Relaxed structures: amorphous Zr51Si35Hf14 oxide

A learned potential made each cell by melting and quenching, and DFT then relaxed it at 0 K.

A cell of the glass, with its volume free (Hf5O68Si12Zr17), relaxed in r2SCAN+rVV10:
102
Lattice="10.8291 0 0 0 10.8291 0 0 0 10.8291" pbc="T T T"
O 2.496 2.561 0.04
O 7.349 7.503 0.144
O 0.067 2.191 0.355
Si 9.293 2.416 0.369
O 4.967 8.741 0.415
O 6.428 1.481 0.495
Zr 4.57 2.209 0.464
O 2.236 8.368 0.476
O 3.521 6.06 0.614
O 9.943 7.467 0.578
O 7.848 10.156 0.554
O 8.885 3.938 0.767
Zr 5.555 6.943 1.102
Zr 2.311 4.464 1.181
O 3.779 0.448 1.445
Si 7.341 0.603 1.473
O 0.401 5.056 1.609
O 10.245 9.894 1.619
O 8.789 1.449 1.662
O 6.095 5.042 1.736
Zr 8.579 8.384 1.712
O 3.951 3.412 1.984
O 6.695 8.168 2.451
Hf 7.801 4.381 2.58
O 8.724 6.278 2.571
O 6.643 0.008 2.786
O 0.709 7.493 2.845
Si 3.282 10.815 2.946
O 6.689 2.712 2.97
O 4.683 6.861 3.016
O 3.678 9.197 2.988
O 1.688 0.055 3.102
Zr 2.633 7.423 3.148
O 2.657 5.307 3.233
Hf 10.515 0.307 3.271
Hf 4.772 4.695 3.424
Zr 10.482 5.969 3.511
O 0.196 2.189 3.707
O 9.035 8.971 3.682
Zr 5.621 9.067 3.85
O 9.334 4.085 3.935
O 4.392 0.412 4.05
O 6.665 4.978 4.266
Zr 6.236 1.458 4.413
O 8.648 0.739 4.483
O 4.566 2.955 4.797
Si 10.527 3.317 4.752
O 0.704 4.638 4.953
Si 8.718 8.08 4.992
O 2.334 7.514 5.145
O 7.125 7.67 5.123
O 9.768 6.91 5.196
O 4.355 5.576 5.297
O 6.491 10.334 5.286
O 10.74 10.619 5.312
O 4.827 8.339 5.733
O 2.371 1.573 5.754
Si 9.165 10.75 5.774
Hf 2.437 5.52 5.881
O 7.13 2.386 6.023
Si 3.611 2.578 6.085
Zr 6.267 5.754 6.057
O 10.183 2.675 6.218
O 8.687 9.223 6.238
O 2.855 3.831 6.743
O 8.222 4.838 6.822
Zr 0.935 0.898 6.874
Zr 3.118 8.585 6.925
Zr 6.451 9.081 6.856
O 4.577 1.847 7.167
O 1.801 9.992 7.169
O 9.177 0.613 7.271
Zr 8.358 2.567 7.393
O 5.421 4.697 7.539
O 4.752 10.074 7.512
O 2.625 6.581 7.593
O 6.595 7.136 7.629
Si 5.096 0.705 8.152
O 6.733 0.764 8.209
Si 8.594 5.123 8.364
O 1.046 1.728 8.682
O 9.951 4.468 8.892
O 7.13 8.993 8.926
O 7.408 4.132 9.05
O 3.39 8.535 8.979
Si 5.814 4.634 9.081
O 8.571 6.578 9.051
Si 7.096 7.349 9.317
O 10.011 9.849 9.398
Zr 8.278 10.656 9.414
O 4.359 0.741 9.611
O 0.636 7.295 9.559
O 5.832 6.176 9.742
Hf 2.531 6.819 9.715
O 8.753 1.828 9.768
O 4.941 3.674 9.988
O 1.553 5.022 10.162
Si 1.301 1.617 10.269
O 1.583 0.029 10.587
Zr 10.482 5.659 10.559
Zr 3.554 9.829 10.614
Zr 0.342 9.06 10.819

A cell of the glass, with its volume free (Hf4O66Si12Zr17), relaxed in r2SCAN+rVV10:
99
Lattice="10.8462 0 0 0 10.8462 0 0 0 10.8462" pbc="T T T"
Si 0.742 6.129 0.055
O 8.708 9.561 0.172
O 0.332 9.831 0.207
O 3.014 10.748 0.482
O 1.723 2.037 0.591
O 0.068 4.773 0.649
O 5.804 4.854 0.711
O 4.214 2.415 0.815
Zr 10.328 2.786 0.982
O 1.714 7.068 0.978
Zr 6.353 2.55 1.116
Si 9.835 10.124 1.199
Si 3.07 1.352 1.302
O 9.847 0.865 1.387
O 8.361 3.177 1.405
O 2.738 4.553 1.351
Zr 3.411 8.787 1.364
O 6.142 0.637 1.562
O 7.145 6.908 1.819
Si 5.74 6.017 1.859
O 4.329 6.839 1.936
O 9.951 9.217 2.512
O 4.871 9.487 2.56
Zr 2.45 5.977 2.653
O 3.08 1.05 2.833
O 10.599 2.973 2.929
Si 5.919 10.664 2.949
O 2.24 8.898 3.042
O 6.639 2.537 3.187
O 6.193 5.333 3.305
Si 7.582 6.283 3.309
O 0.683 6.573 3.392
O 8.884 5.306 3.489
Zr 8.555 3.232 3.623
O 7.387 10.332 3.579
O 0.817 0.175 4.018
Zr 0.303 8.759 4.014
O 5.199 0.499 4.308
O 9.218 1.328 4.329
O 4.161 3.575 4.269
Zr 2.86 10.58 4.393
O 1.553 3.991 4.461
O 7.603 7.346 4.462
O 3.166 5.962 4.635
Si 8.401 0.006 4.72
Zr 0.515 2.034 4.718
Zr 5.598 2.482 4.926
Zr 10.716 5.475 4.946
Si 3.029 4.41 5.052
O 9.353 9.67 5.23
O 9.873 3.576 5.347
O 2.55 1.518 5.403
O 7.309 3.469 5.386
O 10.41 7.467 5.386
O 1.51 9.309 5.638
O 7.537 0.54 6.089
Zr 8.49 7.967 6.12
O 3.82 9.875 6.137
O 9.083 5.779 6.437
O 6.745 8.863 6.459
O 3.2 4.122 6.663
O 0.92 5.403 6.719
O 4.954 1.724 6.832
O 0.648 1.977 6.931
Zr 5.593 10.336 6.871
Zr 8.328 4.02 7.092
Hf 2.831 2.037 7.346
Hf 2.206 9.167 7.424
Si 8.156 0.76 7.663
O 9.038 2.103 7.682
O 6.242 3.774 7.734
O 3.773 7.62 7.806
Zr 2.651 5.877 7.864
O 1.261 7.432 7.952
O 9.176 7.738 8.047
Hf 10.4 6.132 8.15
O 8.829 10.316 8.223
O 2.645 0.239 8.296
Si 0.007 2.595 8.326
O 10.211 4.08 8.337
O 6.688 1.01 8.355
Si 5.696 2.37 8.466
O 0.614 9.836 8.594
O 5.194 9.62 8.657
O 8.087 5.257 8.768
O 1.686 2.915 8.875
O 4.139 2.405 8.994
Si 4.761 8.13 9.075
O 4.08 5.043 9.209
O 5.949 7.081 9.317
Zr 6.265 5.117 9.475
Hf 9.799 9.023 9.458
O 1.595 5.461 9.608
O 10.594 1.689 9.694
Zr 1.381 0.353 9.947
O 6.402 2.888 9.956
O 10.474 7.028 10.1
O 3.754 8.256 10.328
Zr 3 3.751 10.382

A cell of the glass, with its volume free (Hf5O66Si11Zr17), relaxed in r2SCAN+rVV10:
99
Lattice="10.7112 0 0 0 10.7112 0 0 0 10.7112" pbc="T T T"
O 4.071 10.081 0.143
O 7.98 5.735 0.332
O 8.714 8.727 0.337
O 0.598 9.801 0.358
O 7.925 3.067 0.548
Zr 3.513 5.998 0.462
O 0.194 7.296 0.483
O 2.124 1.054 0.75
Hf 7.044 7.651 0.653
O 3.978 4.026 0.968
O 5.495 6.181 1.009
Hf 2.117 3.016 1.056
O 3.352 7.868 1.094
Zr 6.185 4.231 1.184
Hf 9.191 1.448 1.33
O 0.141 3.114 1.273
Zr 9.326 4.464 1.41
Si 4.229 9.163 1.514
O 1.809 5.603 1.633
Si 0.726 6.791 1.92
O 5.773 8.902 1.904
O 7.822 0.29 2.035
Zr 1.507 10.294 2.328
O 10.559 0.669 2.62
O 5.993 2.859 2.612
O 7.641 5.048 2.632
O 10.126 6.028 2.585
O 3.466 10.006 2.638
O 7.877 7.99 2.756
O 1.057 8.131 2.827
O 9.089 2.804 2.911
O 2.057 2.238 3.027
Zr 7.242 9.848 3.485
Hf 8.453 6.452 3.8
O 4.033 6.71 4.022
Zr 10.679 2.27 4.103
Si 5.95 2.413 4.152
O 3.351 4.179 4.185
Si 3.014 2.613 4.298
O 4.426 1.877 4.425
O 1.515 10.228 4.385
O 6.864 1.161 4.648
O 0.177 4.079 4.638
Si 3.155 5.619 4.832
O 1.61 6.095 4.796
O 6.671 6.437 5.039
Zr 1.21 8.185 5.013
O 5.771 9.463 4.99
O 6.204 3.719 5.123
O 9.905 7.249 5.125
O 8.365 9.804 5.158
O 1.962 2.218 5.441
O 8.627 4.914 5.38
Zr 4.945 7.777 5.465
Si 7.047 4.959 5.702
O 10.391 1.492 6.013
O 3 8.333 6.004
Hf 10.617 5.39 6.086
Zr 1.614 0.385 6.257
O 3.724 5.669 6.408
O 0.339 9.445 6.42
Zr 7.013 0.001 6.473
O 3.564 0.531 6.681
O 0.927 7.044 6.946
Zr 9.576 8.271 7.139
O 6.702 5.073 7.274
O 7.574 8.749 7.403
O 5.942 1.746 7.508
O 5.122 7.586 7.51
O 9.273 6.273 7.596
O 8.353 0.85 7.712
Si 4.315 1.564 7.654
O 3.748 3.08 7.689
O 0.427 4.128 7.689
Zr 2.738 7.25 7.912
Zr 10.047 2.002 7.966
Zr 4.882 4.636 8.06
O 5.66 9.976 8.097
O 8.573 3.423 8.201
O 1.112 0.89 8.287
Si 6.306 8.321 8.414
O 2.582 8.94 8.86
Zr 8.206 5.315 8.996
O 10.239 8.684 8.951
O 4.018 0.884 9.139
Si 0.807 4.689 9.22
O 4.075 6.004 9.206
O 7.051 7.023 9.203
Zr 7.369 2.099 9.298
O 1.645 6.067 9.264
O 6.178 3.945 9.605
Si 5.241 10.434 9.708
Zr 2.122 10.641 9.743
O 9.365 1.454 9.941
O 1.761 3.564 9.889
O 10.079 4.816 10.017
O 5.964 8.854 10.009
O 6.341 0.75 10.282
Si 10.237 8.63 10.553

A cell of the glass, with its volume free (Hf5O68Si12Zr17), relaxed in r2SCAN+rVV10:
102
Lattice="11.0146 0 0 0 11.0146 0 0 0 11.0146" pbc="T T T"
O 6.052 3.099 0.036
O 10.676 8.988 0.051
Zr 2.607 9.861 0.101
Hf 3.021 6.773 0.302
O 8.221 9.619 0.355
Hf 4.632 1.613 0.573
O 9.333 5.38 0.633
Zr 6.2 9.56 0.596
O 3.29 3.24 0.656
O 4.301 8.368 0.678
Zr 9.912 10.883 0.739
O 8.331 1.864 0.752
O 1.195 0.057 0.907
O 0.677 4.248 0.914
O 7.085 7.234 1.015
Zr 9.118 7.703 0.951
O 6.179 0.818 1.571
Si 2.17 4.033 1.569
Si 10.5 5.053 1.714
O 2.659 5.552 1.81
O 2.177 8.472 1.789
Si 7.589 1.34 2.15
O 10.865 6.631 2.129
O 3.588 0.779 2.264
O 10.451 1.396 2.29
O 9.928 8.989 2.47
O 5.95 9.321 2.455
O 8.424 11.008 2.467
Zr 1.349 1.019 2.722
O 1.906 3.064 2.849
Zr 4.208 8.439 2.822
O 10.12 4.223 3.037
O 7.678 2.49 3.269
O 4.879 6.68 3.339
Zr 0.79 8.135 3.333
Si 4.073 0.446 3.847
O 0.809 10.265 3.755
Hf 9.679 2.535 3.966
O 2.478 7.173 4.067
O 3.876 9.891 4.133
Zr 9.179 10.004 4.185
O 3.458 4.598 4.329
O 5.42 1.114 4.374
Si 3.75 6.153 4.379
O 2.691 1.095 4.488
O 0.445 1.821 4.7
O 8.584 0.823 4.885
O 7.821 8.853 4.925
O 8.15 5.565 4.996
O 10.363 8.043 4.975
Zr 2.224 3.276 5.099
Zr 6.888 1.69 5.638
Hf 1.26 0.105 5.733
O 9.264 3.215 5.849
O 4.37 6.544 5.833
Zr 8.42 7.257 5.969
O 1.483 8.918 5.968
O 10.332 10.307 6.034
Si 8.183 4.406 6.147
O 6.781 3.583 6.192
O 1.243 4.47 6.303
O 3.443 2.565 6.445
Si 10.903 8.805 6.462
O 2.993 10.749 6.764
O 5.673 1.053 7.28
O 6.967 7.486 7.309
O 0.881 1.283 7.41
O 8.633 5.292 7.443
Si 3.975 6.527 7.37
O 9.914 7.815 7.357
O 8.177 0.968 7.541
O 2.393 6.798 7.626
O 4.525 8.074 7.922
Zr 2.548 9.089 7.857
Zr 3.169 1.442 8.022
O 0.523 9.365 8.056
O 4.598 5.291 8.168
Si 6.807 0.472 8.279
Zr 10.057 1.767 8.284
Zr 1.32 4.798 8.266
Si 6.13 8.35 8.313
O 6.532 9.893 8.383
O 10.656 3.644 8.678
O 2.493 3.268 8.81
O 2.652 10.617 9.232
O 0.059 6.041 9.295
O 8.373 3.083 9.448
Hf 10.815 7.991 9.354
Zr 9.116 5.112 9.454
O 4.369 1.988 9.589
O 6.863 0.939 9.839
Zr 4.196 4.114 9.766
O 10.091 0.711 9.925
O 7.14 5.405 9.916
O 9.02 7.313 9.946
O 6.158 7.924 9.882
O 2.586 5.399 9.984
O 2.055 8.169 9.999
Si 7.406 2.363 10.498
Si 6.367 6.502 10.758
O 4.87 5.869 11.009
O 4.499 10.709 11.009

A cell of the glass, with its volume free (Hf4O66Si12Zr17), relaxed in r2SCAN+rVV10:
99
Lattice="10.8719 0 0 0 10.8719 0 0 0 10.8719" pbc="T T T"
Zr 1.081 0.24 0.063
Zr 8.773 4.935 0.442
O 5.251 3.518 0.586
O 5.672 8.975 0.596
O 8.125 2.766 0.678
O 9.609 6.797 0.747
O 3.033 4.703 0.914
O 8.307 9.451 0.853
O 2.047 2.028 0.987
Zr 5.022 5.462 0.965
O 3.67 7.345 1.02
Si 4.066 8.926 0.972
Zr 8.622 0.822 1.172
Zr 10.158 8.52 1.406
O 7.025 5.67 1.501
Hf 1.933 6.305 1.451
O 10.608 10.829 1.757
O 6.792 0.284 2.132
O 0.898 7.861 2.434
O 3.88 9.656 2.398
O 9.178 4.488 2.498
Zr 6.767 9.107 2.504
Si 1.913 2.263 2.587
O 0.306 2.689 2.844
O 0.784 5.296 2.859
O 1.896 0.722 3.111
Si 10.578 4.182 3.244
O 5.114 5.098 3.162
O 5.578 7.597 3.248
O 8.627 8.429 3.186
O 8.881 1.052 3.386
O 2.819 3.259 3.411
Zr 7.257 4.889 3.409
O 3.022 6.567 3.392
O 6.845 3.06 3.607
Si 4.573 6.493 3.824
Zr 10.769 0.593 3.985
Zr 6.725 1.152 3.964
O 4.69 1.148 4.206
Zr 3.493 10.549 4.22
O 6.361 9.894 4.316
O 10.499 9.623 4.497
Zr 1.197 6.969 4.554
Si 9.327 8.494 4.712
O 10.253 4.209 4.805
O 10.108 7.102 4.919
O 7.18 5.833 5.135
Zr 3.176 4.08 5.227
O 4.608 6.131 5.442
O 1.963 0.185 5.474
O 2.245 8.427 5.469
O 1.846 5.502 5.627
O 10.676 1.772 5.737
O 8.343 8.982 5.864
O 4.382 9.597 5.991
O 7.183 0.771 6.055
Si 10.047 3.25 6.089
O 8.403 3.097 6.168
O 4.902 3.498 6.166
Si 6.088 6.235 6.249
Hf 6.513 9.589 6.345
O 2.214 2.901 6.38
O 6.125 7.748 6.71
Si 3.159 8.799 6.759
Si 7.765 1.912 7.037
Zr 1.736 1.118 7.152
O 10.592 3.892 7.435
O 4.061 1.309 7.528
Si 4.905 2.727 7.552
O 6.279 5.413 7.615
O 2.571 9.947 7.846
O 3.23 7.635 7.878
O 0.193 0.084 8.027
O 6.494 2.321 7.965
O 8.84 1.478 8.124
O 0.421 6.948 8.069
O 5.843 9.966 8.453
Si 9.679 0.269 8.78
Hf 0.571 5.032 8.817
O 8.815 9.784 8.807
O 4.685 3.489 8.947
Si 6.545 5.916 9.138
Zr 1.579 8.038 9.093
Hf 4.099 10.83 9.104
O 2.12 3.949 9.174
O 7.353 7.312 9.381
O 2.25 1.136 9.477
O 7.382 4.621 9.774
Zr 7.235 9.282 9.892
O 5.183 6.075 9.983
Zr 6.519 2.512 10.213
O 10.092 0.814 10.299
O 4.755 1.321 10.328
O 10.357 4.439 10.316
O 7.32 0.606 10.398
Zr 3.298 3.048 10.44
O 1.498 6.521 10.377
O 0.513 9.187 10.615
O 3.189 9.666 10.648

A cell of the glass, with its volume free (Hf5O66Si11Zr17), relaxed in r2SCAN+rVV10:
99
Lattice="10.9319 0 0 0 10.9319 0 0 0 10.9319" pbc="T T T"
O 2.318 0.947 0.078
O 7.799 3.273 0.152
O 5.81 5.117 0.315
O 5.384 0.577 0.429
O 10.449 2.929 0.627
O 9.763 5.423 0.825
Zr 0.887 4.768 0.902
O 2.124 8.761 1.027
O 4.37 3.086 1.132
Si 0.821 7.797 1.245
Zr 7.846 5.145 1.256
O 10.246 8.35 1.409
O 7.747 7.077 1.69
O 3.018 5.593 1.769
O 4.801 8.988 1.825
Si 5.191 10.616 1.78
Hf 2.846 1.805 1.884
O 8.799 1.402 2.123
O 1.499 3.322 2.149
Zr 3.373 7.519 2.449
Zr 10.59 2.168 2.629
O 6.726 4.084 2.638
Zr 4.521 4.535 2.571
O 1.069 7 2.636
O 6.575 10.363 2.59
O 4.182 0.479 2.773
O 1.306 0.886 2.811
O 5.191 6.578 2.807
Zr 6.654 8.214 2.878
O 8.608 9.253 3.281
O 10.025 3.895 3.416
Zr 8.181 0.327 3.611
O 3.697 2.823 3.597
Hf 10.187 8.08 3.672
O 0.705 9.33 3.962
O 6.609 1.868 4.078
O 9.428 6.278 4.147
Si 6.793 3.51 4.177
O 10.017 0.895 4.303
O 3.201 7.661 4.369
Zr 0.965 0.177 4.742
O 5.42 4.227 4.736
Si 9.506 4.769 4.685
O 6.864 8.087 4.86
Zr 4.535 1.576 4.963
O 8.02 4.111 4.987
O 3.091 0.165 5.219
O 2.18 4.766 5.254
O 1.052 2.26 5.483
O 9.494 8.641 5.684
O 7.552 10.482 5.73
Zr 2.555 6.602 5.877
Si 7.869 8.852 5.875
Si 2.046 3.375 6.074
O 10.258 4.541 6.089
O 0.79 7.253 6.166
O 3.609 2.896 6.323
O 6.067 2.455 6.445
O 1.055 10.242 6.583
O 6.014 6.095 6.743
O 8.893 1.827 6.921
Hf 5.234 4.24 6.852
O 4.074 8.139 6.942
Hf 3.096 10.021 7.004
O 4.89 0.182 7.081
Zr 7.164 1.002 7.275
Zr 10.324 3.047 7.405
O 3.717 5.678 7.428
O 7.663 8.36 7.434
Zr 0.019 8.58 7.385
O 1.518 3.489 7.64
Si 4.893 6.898 7.593
O 9.326 10.209 8.288
O 1.866 8.782 8.422
O 2.786 0.314 8.572
O 0.244 1.367 8.642
Si 7.947 9.292 8.742
O 6.742 10.339 8.672
O 10.112 7.487 8.782
O 5.951 4.413 8.862
O 6.547 1.774 9.098
O 5.408 6.997 9.15
O 9.592 3.599 9.162
Zr 4.916 0.278 9.259
Zr 2.128 2.288 9.333
Si 10.2 0.257 9.356
O 4.135 2.352 9.377
Si 6.252 5.759 9.777
O 4.139 9.543 9.931
O 7.813 6.002 10.112
Hf 2.183 9.84 10.126
O 9.1 1.133 10.155
O 8.12 8.718 10.205
O 0.148 10.14 10.173
O 1.809 3.933 10.363
Si 9.229 2.73 10.489
Zr 5.755 2.966 10.508
Zr 9.468 7.266 10.606
O 0.775 6.779 10.919
